Relaxed structures from a DFT study of a Ga dangling bond (backed by three N) near the interface of Si3N4 on the polar faces of GaN

They can include metastable forms and reference structures, such as a clean host or a free molecule. Learned potentials proposed many of the starting structures, and made any amorphous part.

A reaction's end (Ga75H23N146Si50), relaxed in r2SCAN:
294
Lattice="11.4786 0 0 -0.4415 11.4701 0 -0.2932 -0.2245 23.9293" pbc="T T T"
H 7.246 10.304 0.025
N 10.16 1.231 0.448
N 0.033 6.628 0.547
N 9.183 4.403 0.689
N 1.686 0.433 0.843
N 6.993 1.966 0.799
N 3.838 2.714 0.84
N 0.762 3.566 0.839
N 6.132 4.98 0.765
N 2.167 8.857 0.832
N 10.539 9.636 0.784
N 4.302 11.092 0.785
N 3.057 5.777 0.866
N 8.304 7.355 0.928
N 5.264 8.079 0.894
N 7.418 10.405 1.014
Ga 8.738 2.499 1.253
Ga 10.135 7.84 1.348
Ga 9.233 10.973 1.318
Ga 6.528 0.274 1.448
Ga 0.403 1.679 1.362
Ga 5.691 3.172 1.409
Ga 10.95 4.874 1.421
Ga 4.752 6.262 1.413
Ga 1.784 7.03 1.366
Ga 0.842 10.184 1.387
Ga 3.372 0.903 1.457
Ga 2.583 4.086 1.466
Ga 7.845 5.561 1.46
Ga 3.917 9.339 1.494
Ga 6.999 8.615 1.558
N 0.357 1.743 3.34
N 8.797 2.506 3.271
N 10.969 4.834 3.341
N 10.108 7.848 3.31
N 9.222 10.94 3.298
N 6.533 0.198 3.402
N 3.474 0.95 3.408
N 5.654 3.262 3.37
N 2.571 4.004 3.409
N 7.876 5.551 3.381
N 4.816 6.318 3.384
N 1.694 7.091 3.353
N 3.91 9.366 3.413
N 0.817 10.126 3.362
N 7.003 8.614 3.462
Ga 1.683 0.453 3.99
Ga 10.093 1.239 3.992
Ga 7.013 1.998 3.959
Ga 3.901 2.737 4.031
Ga 0.804 3.511 4
Ga 9.212 4.269 3.983
Ga 6.103 5.032 4.02
Ga 3.025 5.808 3.984
Ga -0.051 6.604 4.017
Ga 8.353 7.337 4.015
Ga 2.122 8.864 4.022
Ga 10.533 9.648 3.975
Ga 7.457 10.429 4.004
Ga 5.23 8.085 4.056
Ga 4.344 11.16 4.057
N 7.008 1.991 5.929
N 9.218 4.279 5.934
N 10.533 9.649 5.935
N 1.69 0.46 5.965
N 10.095 1.227 5.957
N 3.902 2.747 5.983
N 0.811 3.513 5.957
N 6.117 5.035 5.962
N 3.023 5.808 5.95
N -0.064 6.585 5.964
N 8.347 7.347 5.956
N 5.228 8.098 5.99
N 2.131 8.879 5.971
N 7.456 10.417 5.955
N 4.344 11.164 6.002
Ga 6.564 0.212 6.596
Ga 3.447 0.97 6.626
Ga 0.382 1.735 6.627
Ga 8.763 2.497 6.584
Ga 5.675 3.247 6.594
Ga 2.577 4.027 6.605
Ga 10.982 4.791 6.594
Ga 7.887 5.557 6.563
Ga 4.786 6.303 6.6
Ga 1.714 7.089 6.595
Ga 10.106 7.881 6.602
Ga 7.007 8.627 6.574
Ga 3.896 9.373 6.61
Ga 0.811 10.155 6.623
Ga 9.219 10.913 6.605
N 8.757 2.503 8.534
N 5.669 3.242 8.547
N 10.997 4.793 8.547
N 7.884 5.571 8.499
N 4.791 6.294 8.546
N 1.72 7.095 8.537
N 7.001 8.629 8.516
N 3.895 9.36 8.55
N 6.554 0.198 8.557
N 3.448 0.974 8.587
N 0.392 1.731 8.603
N 2.578 4.024 8.568
N 10.114 7.909 8.551
N 0.822 10.155 8.598
N 9.221 10.91 8.561
Ga 9.207 4.305 9.129
Ga -0.051 6.605 9.142
Ga 8.339 7.359 9.122
Ga 5.24 8.087 9.14
Ga 10.081 1.23 9.185
Ga 6.995 1.983 9.192
Ga 3.902 2.762 9.221
Ga 6.133 5.024 9.157
Ga 3.017 5.809 9.2
Ga 2.139 8.864 9.227
Ga 7.452 10.398 9.181
Ga 4.327 11.142 9.164
Ga 1.708 0.447 9.291
Ga 0.834 3.516 9.254
Ga 10.549 9.685 9.287
N 8.352 7.383 11.036
N 10.05 1.243 11.114
N 9.2 4.345 11.052
N 6.148 4.995 11.103
N 3.012 5.817 11.144
N -0.054 6.639 11.061
N 5.254 8.056 11.076
N 7.446 10.391 11.142
N 4.293 11.091 11.103
N 6.992 1.962 11.16
N 3.902 2.774 11.189
N 2.153 8.841 11.184
N 1.732 0.437 11.292
N 0.828 3.525 11.26
N 10.563 9.75 11.32
Ga 6.499 0.144 11.711
Ga 8.774 2.568 11.697
Ga 10.96 4.873 11.659
Ga 7.876 5.631 11.717
Ga 4.808 6.262 11.706
Ga 10.097 7.904 11.736
Ga 7.008 8.593 11.706
Ga 3.528 0.971 11.804
Ga 5.685 3.236 11.796
Ga 1.678 7.06 11.822
Ga 3.942 9.284 11.758
Ga 0.325 1.706 11.86
Ga 2.604 4.082 11.932
Ga 9.13 11.006 11.875
Ga 0.933 10.105 12.019
H 4.107 1.144 13.441
H 0.013 1.454 13.376
H 2.352 2.221 13.423
N 6.124 -0.102 13.526
N 8.946 2.955 13.548
N 10.794 5.206 13.59
N 8.087 5.783 13.631
N 5.032 6.118 13.598
N 10.002 7.827 13.634
N 6.993 8.292 13.596
H 1.958 1.653 13.704
N 1.402 7.136 13.743
N 4.061 8.686 13.747
N 5.59 3.166 13.848
N 2.957 4.335 13.809
N 9.032 -0.013 13.928
H -0.015 4.54 14.008
N 1.572 9.823 13.968
H 6.556 3.393 14.105
Si 9.149 4.575 14.082
H 4.27 9.626 14.121
Si 8.405 7.424 14.152
Si 5.504 7.622 14.196
Si -0.216 6.84 14.27
Si 4.573 4.666 14.351
Si 5.513 1.262 14.478
H 0.414 2.66 14.45
Si 2.39 8.338 14.486
H 9.335 10.967 14.475
Si 6.964 11.155 14.616
Si 8.809 1.71 14.7
N 0.545 3.394 15.149
N 7.217 1.356 15.224
Si 2.173 3.911 15.265
Si 0.879 10.578 15.269
N 1.499 0.785 15.528
N 9.199 4.328 15.749
N 10.655 10.623 15.693
N 3.354 2.717 15.829
N 4.632 0.415 15.888
N 10.075 1.829 15.911
N 5.696 7.642 15.909
N 8.471 7.852 15.862
N 6.596 10.164 15.937
N -0.386 6.785 16.021
N 4.708 4.819 16.086
Si 10.604 3.451 16.174
N 2.806 8.035 16.173
Si -0.132 0.789 16.288
Si 3.014 1.156 16.286
H 9.041 5.117 16.361
N 1.951 5.246 16.405
Si 7.04 8.579 16.45
Si 9.805 7.577 16.905
Si 4.377 7.916 16.905
N 1.282 10.011 16.907
Si 5.266 10.851 16.912
H 6.393 2.015 17.03
Si 4.532 3.318 16.961
Si 3.451 5.378 17.205
Si 0.497 5.742 17.159
Si -0.369 10.186 17.315
N 4.25 9.562 17.541
N 11.068 4.197 17.615
Si 2.513 9.156 17.609
N 5.683 2.328 17.7
H 6.808 6.037 17.842
N 2.591 1.335 17.933
N -0.155 0.307 18.012
N 10.299 8.903 17.955
N 9.396 6.425 18.094
N 4.065 6.684 18.103
N 6.854 0.106 18.172
N 3.498 3.979 18.188
N 7.088 8.752 18.162
H 2.041 0.597 18.344
N 0.603 6.736 18.595
H 8.74 2.127 18.652
Si 7.925 5.981 18.799
Si 2.669 2.718 18.936
Si 7.369 10.348 18.885
Si 5.914 1.261 19.143
N 9.636 2.194 19.129
Si 10.058 3.874 19.054
N 8.352 4.415 19.337
N 2.107 8.838 19.344
Si 10.355 0.674 19.429
Si 10.564 6.5 19.379
N 8.975 10.659 19.516
Si 6.501 8.113 19.727
Si 10.107 9.284 19.657
Si 4.276 6.266 19.828
Si 1.605 7.256 19.947
N 4.975 -0.074 19.954
N 1.292 3.015 19.963
N 3.802 2.294 20.13
N 10.924 4.964 20.08
N 5.426 4.892 20.168
N 2.564 5.846 20.273
N 7.497 6.848 20.255
N 9.899 7.758 20.328
N 4.893 7.912 20.279
N 6.636 9.744 20.323
N 6.394 2.464 20.359
Si 7.113 4.026 20.437
N 2.14 0.308 20.514
Si 1.121 4.641 20.614
N -0.03 9.878 20.608
Si 1.717 10.053 20.591
Si 3.774 0.732 20.799
Si 4.892 3.358 20.755
Si 4.779 9.728 20.808
N 10.986 0.927 21.142
Si 1.128 1.589 21.057
H -0.388 10.693 21.122
Si 8.692 7.361 21.478
H 0.167 8.224 21.528
N 0.706 7.358 21.568
N 3.137 9.867 21.683
Si 7.258 10.086 21.922
N 8.362 0.277 22.154
N 7.363 4.289 22.176
N 0.773 4.821 22.325
N 8.203 8.737 22.326
N 4.518 3.629 22.416
N 9.546 6.017 22.369
N 5.529 10.139 22.41
H 7.562 0.815 22.51
N 4.077 0.932 22.476
Si 9.802 1.252 22.505
N 1.674 2.294 22.54
N 10.12 3.027 22.525
H 5.498 6.114 22.564
Si -0.163 6.23 22.653
Si 8.968 4.388 22.84
Si 5.787 4.716 22.944
Si 3.428 2.4 23.048
Si 0.38 3.345 23.046
Si 4.05 10.821 22.963
H 1.933 8.631 23.74
H 10.175 9.396 23.692
H 7.957 7.286 23.847
H 5.009 7.911 23.804

A reaction's end (Ga75H23N146Si50), relaxed in r2SCAN:
294
Lattice="11.4786 0 0 -0.4415 11.4701 0 -0.2932 -0.2245 23.9293" pbc="T T T"
H 7.242 10.305 0.024
N 10.159 1.231 0.448
N 0.032 6.628 0.546
N 9.182 4.402 0.689
N 1.685 0.433 0.84
N 6.993 1.966 0.796
N 3.838 2.714 0.841
N 0.761 3.565 0.839
N 6.131 4.981 0.764
N 2.167 8.858 0.828
N 10.538 9.636 0.781
N 4.302 11.092 0.784
N 3.057 5.777 0.861
N 8.303 7.356 0.926
N 5.264 8.08 0.89
N 7.417 10.405 1.012
Ga 8.737 2.499 1.253
Ga 10.134 7.84 1.346
Ga 9.232 10.972 1.317
Ga 6.529 0.275 1.448
Ga 0.403 1.679 1.36
Ga 5.692 3.172 1.407
Ga 10.949 4.874 1.419
Ga 4.752 6.263 1.41
Ga 1.784 7.03 1.361
Ga 0.841 10.183 1.383
Ga 3.372 0.902 1.455
Ga 2.583 4.087 1.463
Ga 7.844 5.561 1.458
Ga 3.917 9.338 1.49
Ga 6.997 8.615 1.556
N 0.356 1.743 3.336
N 8.796 2.506 3.269
N 10.967 4.834 3.338
N 1.694 7.092 3.346
N 10.106 7.849 3.307
N 9.221 10.94 3.296
N 6.534 0.199 3.401
N 3.474 0.949 3.404
N 5.656 3.262 3.367
N 2.571 4.005 3.406
N 7.875 5.551 3.378
N 4.816 6.319 3.38
N 3.91 9.366 3.409
N 0.815 10.125 3.358
N 7.002 8.615 3.46
Ga 1.682 0.452 3.985
Ga 10.092 1.239 3.989
Ga 7.013 1.998 3.959
Ga 3.903 2.736 4.024
Ga 0.804 3.511 3.995
Ga 9.21 4.269 3.979
Ga 6.102 5.032 4.018
Ga 3.026 5.81 3.978
Ga -0.05 6.605 4.01
Ga 8.351 7.337 4.012
Ga 2.123 8.864 4.017
Ga 10.531 9.649 3.972
Ga 7.457 10.429 4.004
Ga 5.23 8.085 4.055
Ga 4.344 11.159 4.054
N 7.009 1.99 5.93
N 9.214 4.277 5.929
N 3.025 5.811 5.941
N 10.53 9.651 5.932
N 1.689 0.46 5.957
N 10.095 1.227 5.953
N 3.906 2.745 5.974
N 0.811 3.515 5.95
N 6.116 5.035 5.959
N -0.063 6.587 5.954
N 8.343 7.346 5.952
N 5.229 8.099 5.988
N 2.133 8.879 5.965
N 7.455 10.417 5.956
N 4.345 11.162 5.997
Ga 6.561 0.212 6.597
Ga 3.448 0.969 6.618
Ga 0.382 1.735 6.618
Ga 8.765 2.495 6.585
Ga 5.676 3.246 6.591
Ga 2.583 4.029 6.589
Ga 10.979 4.795 6.58
Ga 7.885 5.555 6.561
Ga 4.787 6.304 6.598
Ga 1.714 7.089 6.589
Ga 10.104 7.879 6.592
Ga 7.006 8.627 6.573
Ga 3.897 9.374 6.61
Ga 0.811 10.154 6.615
Ga 9.217 10.915 6.606
N 8.762 2.5 8.539
N 5.671 3.24 8.543
N 2.59 4.029 8.544
N 10.989 4.801 8.529
N 7.882 5.567 8.498
N 4.794 6.294 8.544
N 1.721 7.093 8.531
N 10.109 7.902 8.538
N 7 8.631 8.517
N 3.896 9.361 8.549
N 6.549 0.198 8.559
N 3.449 0.972 8.574
N 0.393 1.737 8.593
N 0.821 10.152 8.585
N 9.217 10.914 8.567
Ga 9.208 4.304 9.127
Ga -0.051 6.607 9.133
Ga 8.337 7.356 9.118
Ga 5.238 8.088 9.14
Ga 10.091 1.232 9.191
Ga 6.996 1.982 9.189
Ga 3.9 2.756 9.213
Ga 0.841 3.537 9.209
Ga 6.132 5.021 9.156
Ga 3.019 5.808 9.196
Ga 2.138 8.863 9.22
Ga 7.445 10.401 9.183
Ga 4.32 11.145 9.175
Ga 1.71 0.446 9.275
Ga 10.548 9.674 9.268
N 8.346 7.376 11.033
N 10.08 1.25 11.141
N 9.203 4.341 11.053
N 6.147 4.988 11.108
N 3.015 5.814 11.141
N -0.054 6.642 11.053
N 5.252 8.053 11.077
N 4.278 11.098 11.112
N 6.998 1.963 11.158
N 3.898 2.764 11.168
N 0.846 3.576 11.188
N 2.153 8.836 11.178
N 7.43 10.399 11.154
N 1.717 0.439 11.262
N 10.556 9.727 11.276
Ga 10.964 4.88 11.647
Ga 6.477 0.159 11.72
Ga 8.778 2.566 11.705
Ga 7.876 5.625 11.719
Ga 4.805 6.258 11.706
Ga 10.095 7.897 11.723
Ga 7.004 8.589 11.705
Ga 0.378 1.779 11.784
Ga 5.671 3.222 11.775
Ga 1.68 7.055 11.819
Ga 3.938 9.286 11.756
Ga 9.137 10.996 11.839
Ga 3.492 0.971 11.861
Ga 2.612 4.068 11.918
Ga 0.933 10.105 11.997
H 0.295 1.785 13.333
H 0.045 0.149 13.387
H 3.761 1.129 13.447
H 10.882 10.895 13.418
N 6.081 -0.006 13.548
N 8.936 2.945 13.558
N 10.797 5.195 13.585
N 8.091 5.778 13.635
N 5.016 6.097 13.602
N 10.006 7.824 13.626
N 6.988 8.279 13.594
N 1.409 7.114 13.743
N 4.066 8.671 13.748
N 2.943 4.273 13.799
N 5.568 3.133 13.86
N 8.986 -0.009 13.951
H -0.011 4.533 14.006
N 1.578 9.793 13.984
H 6.539 3.375 14.091
Si 9.152 4.568 14.085
H 4.265 9.608 14.132
Si 8.409 7.422 14.151
Si 5.502 7.603 14.198
Si -0.213 6.834 14.267
Si 4.551 4.645 14.354
H 0.442 2.677 14.457
Si 2.393 8.321 14.492
H 9.262 10.952 14.508
Si 5.567 1.324 14.574
Si 6.93 11.175 14.627
Si 8.811 1.71 14.724
N 0.546 3.401 15.175
N 7.225 1.376 15.287
Si 2.17 3.903 15.272
Si 0.892 10.569 15.279
N 1.497 0.787 15.506
N 10.664 10.609 15.729
N 3.358 2.723 15.845
N 9.201 4.319 15.753
N 4.636 0.44 15.908
N 10.087 1.821 15.914
N 5.7 7.635 15.91
N 8.476 7.864 15.859
N 6.574 10.165 15.931
N -0.387 6.785 16.019
N 4.703 4.818 16.087
Si 10.607 3.447 16.185
N 2.81 8.026 16.181
Si -0.121 0.78 16.3
Si 3 1.162 16.28
H 9.039 5.107 16.366
N 1.952 5.25 16.404
Si 7.039 8.583 16.445
Si 9.809 7.584 16.907
Si 4.382 7.912 16.908
N 1.302 10.024 16.925
Si 5.261 10.853 16.926
Si 4.529 3.324 16.98
H 6.412 2.044 17.062
Si 3.448 5.383 17.207
Si 0.498 5.742 17.159
Si -0.35 10.187 17.34
N 4.253 9.559 17.545
N 11.066 4.199 17.624
Si 2.52 9.15 17.619
N 5.687 2.345 17.72
H 6.811 6.036 17.841
N 2.581 1.344 17.929
N -0.142 0.311 18.029
N 10.313 8.9 17.968
N 9.396 6.429 18.094
N 4.071 6.683 18.108
N 6.852 0.109 18.177
N 3.492 3.988 18.199
N 7.089 8.758 18.159
H 2.041 0.602 18.348
N 0.607 6.734 18.597
H 8.73 2.13 18.683
Si 7.927 5.982 18.799
Si 2.665 2.72 18.939
Si 7.371 10.351 18.888
N 9.638 2.195 19.135
Si 10.059 3.875 19.062
Si 5.91 1.263 19.153
N 8.353 4.416 19.34
Si 10.358 0.675 19.437
Si 10.566 6.502 19.379
N 2.11 8.835 19.351
N 8.976 10.66 19.518
Si 6.502 8.115 19.725
Si 10.107 9.283 19.666
Si 4.278 6.264 19.832
N 4.974 -0.077 19.956
N 1.293 3.015 19.97
Si 1.606 7.254 19.952
N 3.808 2.29 20.123
N 10.925 4.968 20.085
N 5.428 4.89 20.171
N 2.567 5.846 20.28
N 7.497 6.85 20.253
N 9.899 7.756 20.333
N 4.895 7.912 20.28
N 6.637 9.744 20.324
N 6.398 2.462 20.37
Si 7.113 4.026 20.44
N 2.14 0.307 20.515
Si 1.122 4.642 20.619
N -0.029 9.877 20.616
Si 1.718 10.051 20.596
Si 3.773 0.731 20.8
Si 4.893 3.356 20.757
Si 4.78 9.726 20.811
N 10.988 0.924 21.149
Si 1.128 1.587 21.061
H -0.386 10.693 21.13
Si 8.691 7.359 21.48
H 0.168 8.223 21.532
N 0.707 7.357 21.572
N 3.138 9.867 21.688
Si 7.259 10.086 21.922
N 8.362 0.277 22.154
N 7.362 4.291 22.178
N 0.773 4.821 22.328
N 8.202 8.736 22.327
N 4.515 3.63 22.416
N 9.544 6.016 22.371
N 5.53 10.14 22.411
H 7.562 0.816 22.508
N 4.077 0.933 22.476
Si 9.802 1.252 22.508
N 1.675 2.293 22.543
N 10.119 3.027 22.525
H 5.497 6.115 22.563
Si -0.164 6.229 22.654
Si 8.968 4.388 22.841
Si 5.786 4.717 22.943
Si 3.427 2.4 23.049
Si 0.379 3.345 23.047
Si 4.051 10.822 22.964
H 1.933 8.632 23.735
H 10.174 9.396 23.689
H 7.955 7.287 23.845
H 5.009 7.911 23.8

A reaction's end (Ga75H23N146Si50), relaxed in r2SCAN:
294
Lattice="11.4786 0 0 -0.4415 11.4701 0 -0.2932 -0.2245 23.9293" pbc="T T T"
H 7.242 10.306 0.023
N 10.16 1.231 0.448
N 0.032 6.628 0.546
N 9.182 4.403 0.688
N 1.685 0.433 0.839
N 6.993 1.966 0.796
N 3.838 2.714 0.84
N 0.761 3.566 0.839
N 6.131 4.981 0.764
N 2.167 8.858 0.827
N 10.538 9.636 0.781
N 4.302 11.092 0.784
N 3.058 5.777 0.861
N 8.303 7.356 0.926
N 5.265 8.08 0.89
N 7.417 10.405 1.012
Ga 8.737 2.499 1.253
Ga 10.134 7.84 1.345
Ga 9.232 10.972 1.317
Ga 6.529 0.275 1.448
Ga 0.403 1.679 1.36
Ga 5.692 3.172 1.407
Ga 10.949 4.875 1.419
Ga 4.752 6.263 1.411
Ga 1.784 7.03 1.361
Ga 0.841 10.183 1.383
Ga 3.372 0.902 1.454
Ga 2.583 4.087 1.463
Ga 7.845 5.561 1.458
Ga 3.917 9.338 1.49
Ga 6.998 8.616 1.556
N 0.357 1.743 3.336
N 8.796 2.506 3.269
N 10.967 4.834 3.338
N 1.694 7.092 3.346
N 10.106 7.849 3.307
N 9.221 10.94 3.296
N 6.534 0.199 3.401
N 3.474 0.949 3.403
N 5.656 3.262 3.367
N 2.571 4.005 3.405
N 7.875 5.551 3.378
N 4.817 6.319 3.38
N 3.911 9.366 3.409
N 0.816 10.125 3.357
N 7.003 8.615 3.46
Ga 1.682 0.452 3.985
Ga 10.092 1.239 3.989
Ga 7.013 1.998 3.959
Ga 3.903 2.736 4.024
Ga 0.804 3.511 3.994
Ga 9.21 4.269 3.979
Ga 6.102 5.032 4.018
Ga 3.026 5.811 3.978
Ga -0.05 6.605 4.009
Ga 8.351 7.337 4.012
Ga 2.123 8.864 4.017
Ga 10.532 9.649 3.972
Ga 7.457 10.429 4.004
Ga 5.23 8.085 4.055
Ga 4.345 11.159 4.053
N 7.01 1.99 5.93
N 0.811 3.515 5.95
N 9.214 4.277 5.929
N 3.025 5.811 5.941
N 10.53 9.651 5.932
N 1.689 0.461 5.957
N 10.095 1.227 5.953
N 3.906 2.745 5.973
N 6.116 5.035 5.959
N -0.063 6.587 5.954
N 8.343 7.346 5.952
N 5.229 8.099 5.988
N 2.133 8.879 5.965
N 7.455 10.417 5.956
N 4.345 11.162 5.997
Ga 6.561 0.212 6.597
Ga 3.448 0.969 6.618
Ga 0.382 1.735 6.618
Ga 8.765 2.496 6.584
Ga 5.676 3.247 6.591
Ga 2.583 4.029 6.589
Ga 10.979 4.795 6.58
Ga 7.885 5.555 6.561
Ga 4.787 6.304 6.597
Ga 1.715 7.089 6.588
Ga 10.104 7.879 6.592
Ga 7.006 8.627 6.573
Ga 3.897 9.374 6.609
Ga 0.811 10.154 6.615
Ga 9.217 10.915 6.606
N 8.762 2.5 8.538
N 5.671 3.24 8.542
N 2.59 4.029 8.543
N 10.989 4.801 8.528
N 7.882 5.567 8.498
N 4.794 6.295 8.544
N 1.721 7.093 8.531
N 10.109 7.903 8.538
N 7 8.631 8.517
N 3.896 9.361 8.549
N 6.549 0.199 8.559
N 3.449 0.972 8.573
N 0.393 1.737 8.592
N 0.821 10.152 8.585
N 9.217 10.914 8.566
Ga 9.208 4.304 9.127
Ga -0.051 6.607 9.132
Ga 8.337 7.356 9.118
Ga 5.238 8.088 9.14
Ga 10.091 1.232 9.191
Ga 6.996 1.982 9.189
Ga 3.9 2.756 9.212
Ga 0.841 3.537 9.209
Ga 6.132 5.021 9.156
Ga 3.02 5.808 9.195
Ga 2.138 8.863 9.219
Ga 7.445 10.401 9.183
Ga 4.32 11.146 9.175
Ga 1.71 0.446 9.275
Ga 10.548 9.674 9.267
N 8.346 7.377 11.033
N 10.08 1.25 11.141
N 9.203 4.341 11.052
N 6.147 4.988 11.108
N 3.015 5.814 11.141
N -0.054 6.643 11.052
N 5.252 8.053 11.077
N 4.278 11.098 11.112
N 6.998 1.963 11.158
N 3.898 2.764 11.168
N 0.846 3.576 11.187
N 2.153 8.836 11.178
N 7.429 10.399 11.154
N 1.717 0.439 11.262
N 10.556 9.727 11.276
Ga 10.964 4.88 11.647
Ga 6.477 0.16 11.72
Ga 8.778 2.566 11.705
Ga 7.875 5.625 11.718
Ga 4.805 6.258 11.705
Ga 10.094 7.897 11.723
Ga 7.004 8.589 11.705
Ga 0.378 1.779 11.783
Ga 5.671 3.222 11.775
Ga 1.68 7.055 11.818
Ga 3.938 9.286 11.756
Ga 9.136 10.996 11.838
Ga 3.492 0.972 11.86
Ga 2.612 4.068 11.918
Ga 0.933 10.106 11.997
H 0.296 1.786 13.332
H 0.046 0.152 13.388
H 3.76 1.128 13.446
H 10.884 10.897 13.417
N 6.081 -0.005 13.548
N 8.935 2.945 13.558
N 10.797 5.195 13.585
N 8.09 5.778 13.635
N 5.015 6.097 13.602
N 10.006 7.824 13.625
N 6.988 8.279 13.594
N 1.409 7.114 13.742
N 4.066 8.671 13.748
N 2.943 4.273 13.799
N 5.568 3.134 13.86
N 8.986 -0.009 13.951
H -0.011 4.533 14.005
N 1.578 9.793 13.984
H 6.54 3.376 14.09
Si 9.152 4.568 14.085
H 4.265 9.609 14.132
Si 8.409 7.422 14.151
Si 5.502 7.603 14.198
Si -0.213 6.834 14.267
Si 4.551 4.645 14.354
H 0.443 2.677 14.456
Si 2.393 8.322 14.491
H 9.262 10.951 14.508
Si 5.567 1.325 14.574
Si 6.93 11.175 14.627
Si 8.811 1.71 14.724
N 0.547 3.401 15.175
N 7.225 1.376 15.287
Si 2.171 3.903 15.272
Si 0.893 10.57 15.279
N 1.498 0.787 15.506
N 10.665 10.609 15.729
N 3.358 2.723 15.845
N 9.201 4.32 15.752
N 4.637 0.441 15.908
N 10.088 1.822 15.913
N 5.7 7.635 15.91
N 8.476 7.864 15.859
N 6.573 10.165 15.93
N -0.386 6.785 16.019
N 4.703 4.818 16.087
Si 10.608 3.447 16.184
N 2.811 8.027 16.18
Si -0.121 0.78 16.3
Si 3.001 1.163 16.279
H 9.041 5.109 16.365
N 1.953 5.25 16.404
Si 7.04 8.583 16.445
Si 9.809 7.584 16.906
Si 4.382 7.912 16.908
N 1.302 10.024 16.924
Si 5.261 10.853 16.926
Si 4.53 3.325 16.98
H 6.413 2.044 17.062
Si 3.448 5.383 17.207
Si 0.498 5.742 17.159
Si -0.35 10.186 17.34
N 4.254 9.559 17.545
N 11.066 4.199 17.623
Si 2.52 9.149 17.619
N 5.687 2.345 17.72
H 6.81 6.037 17.841
N 2.582 1.344 17.929
N -0.142 0.311 18.029
N 10.314 8.9 17.968
N 9.396 6.429 18.093
N 4.071 6.683 18.108
N 6.852 0.109 18.177
N 3.492 3.988 18.199
N 7.09 8.758 18.158
H 2.044 0.601 18.349
N 0.606 6.733 18.597
H 8.729 2.129 18.684
Si 7.926 5.982 18.798
Si 2.665 2.72 18.938
Si 7.371 10.35 18.887
N 9.638 2.195 19.135
Si 10.059 3.875 19.061
Si 5.911 1.263 19.153
N 8.352 4.416 19.339
Si 10.358 0.675 19.437
Si 10.565 6.502 19.379
N 2.109 8.835 19.351
N 8.976 10.66 19.518
Si 6.502 8.115 19.724
Si 10.107 9.283 19.665
Si 4.278 6.265 19.832
N 4.974 -0.077 19.956
N 1.292 3.016 19.969
Si 1.605 7.254 19.952
N 3.807 2.29 20.124
N 10.924 4.967 20.085
N 5.428 4.89 20.171
N 2.567 5.846 20.279
N 7.497 6.85 20.253
N 9.899 7.756 20.333
N 4.894 7.912 20.28
N 6.638 9.744 20.324
N 6.398 2.463 20.37
Si 7.113 4.027 20.44
N 2.14 0.307 20.515
Si 1.122 4.642 20.618
N -0.029 9.877 20.616
Si 1.718 10.052 20.596
Si 3.773 0.731 20.8
Si 4.893 3.357 20.757
Si 4.78 9.726 20.81
N 10.988 0.925 21.148
Si 1.129 1.587 21.061
H -0.386 10.694 21.129
Si 8.691 7.359 21.479
H 0.168 8.223 21.532
N 0.707 7.357 21.571
N 3.138 9.867 21.687
Si 7.259 10.086 21.922
N 8.363 0.277 22.154
N 7.362 4.292 22.177
N 0.773 4.821 22.327
N 8.203 8.736 22.327
N 4.515 3.63 22.416
N 9.544 6.017 22.371
N 5.53 10.14 22.411
H 7.562 0.815 22.509
N 4.077 0.933 22.476
Si 9.802 1.252 22.507
N 1.674 2.293 22.542
N 10.119 3.027 22.525
H 5.494 6.115 22.564
Si -0.164 6.229 22.654
Si 8.967 4.388 22.841
Si 5.785 4.717 22.943
Si 3.427 2.4 23.049
Si 0.379 3.345 23.047
Si 4.051 10.822 22.964
H 1.933 8.632 23.734
H 10.173 9.396 23.689
H 7.955 7.287 23.845
H 5.01 7.911 23.8
